Relaxed crystal structures

TiWO4 (P2/m), relaxed in r2SCAN+U:
{"group": "P2/m", "cell": {"a": 4.703, "b": 2.992, "c": 14.124, "beta": 90.36}, "sites": [["Ti", "1a", 0, 0, 0], ["Ti", "2n", 0.4983, 0.5, 0.1593], ["W", "1h", 0.5, 0.5, 0.5], ["W", "2m", -0.0026, 0, 0.3257], ["O", "2m", 0.2824, 0, 0.4298], ["O", "2m", 0.304, 0, 0.7746], ["O", "2m", 0.315, 0, 0.0956], ["O", "2n", 0.1849, 0.5, 0.9354], ["O", "2n", 0.2157, 0.5, 0.6033], ["O", "2n", 0.212, 0.5, 0.2569]]}

Pb2Bi2NiTi3O12 (P1), relaxed in r2SCAN+U:
{"group": "P1", "cell": {"a": 5.495, "b": 5.86, "c": 9.649, "alpha": 85.16, "beta": 73.58, "gamma": 62.65}, "sites": [["Pb", "1a", 0, 0, 0], ["Pb", "1a", 0.4993, 0.2505, 0.7312], ["Bi", "1a", 0.4784, 0.7941, 0.2597], ["Bi", "1a", 0.9399, 0.5126, 0.4918], ["Ni", "1a", 0.7929, 0.0876, 0.3538], ["Ti", "1a", 0.2701, 0.8394, 0.6108], ["Ti", "1a", 0.2831, 0.3404, 0.1044], ["Ti", "1a", 0.783, 0.5867, 0.8628], ["O", "1a", 0.0838, 0.1488, 0.6997], ["O", "1a", 0.0879, 0.6452, 0.7153], ["O", "1a", 0.0802, 0.3862, 0.9589], ["O", "1a", 0.1081, 0.8922, 0.4543], ["O", "1a", 0.0782, 0.6256, 0.2162], ["O", "1a", 0.1088, 0.1224, 0.2007], ["O", "1a", 0.5788, 0.3928, 0.9573], ["O", "1a", 0.5874, 0.8796, 0.9621], ["O", "1a", 0.5921, 0.8817, 0.4579], ["O", "1a", 0.6007, 0.6493, 0.7032], ["O", "1a", 0.6195, 0.4167, 0.4683], ["O", "1a", 0.5751, 0.1296, 0.2058]]}

La4NiMnTi2O12 (P-1), relaxed in r2SCAN+U:
{"group": "P-1", "cell": {"a": 5.579, "b": 5.655, "c": 9.68, "alpha": 89.98, "beta": 125.13, "gamma": 89.95}, "sites": [["La", "2i", 0.2541, 0.042, 0.7464], ["La", "2i", 0.7389, 0.5389, 0.7478], ["Mn", "1a", 0, 0, 0], ["Ni", "1g", 0, 0.5, 0.5], ["Ti", "1f", 0.5, 0, 0.5], ["Ti", "1e", 0.5, 0.5, 0], ["O", "2i", 0.1784, 0.0228, 0.262], ["O", "2i", 0.827, 0.5229, 0.243], ["O", "2i", 0.2611, 0.6936, 0.0442], ["O", "2i", 0.7363, 0.2061, 0.4581], ["O", "2i", 0.3548, 0.2159, 0.0463], ["O", "2i", 0.6599, 0.7207, 0.4544]]}
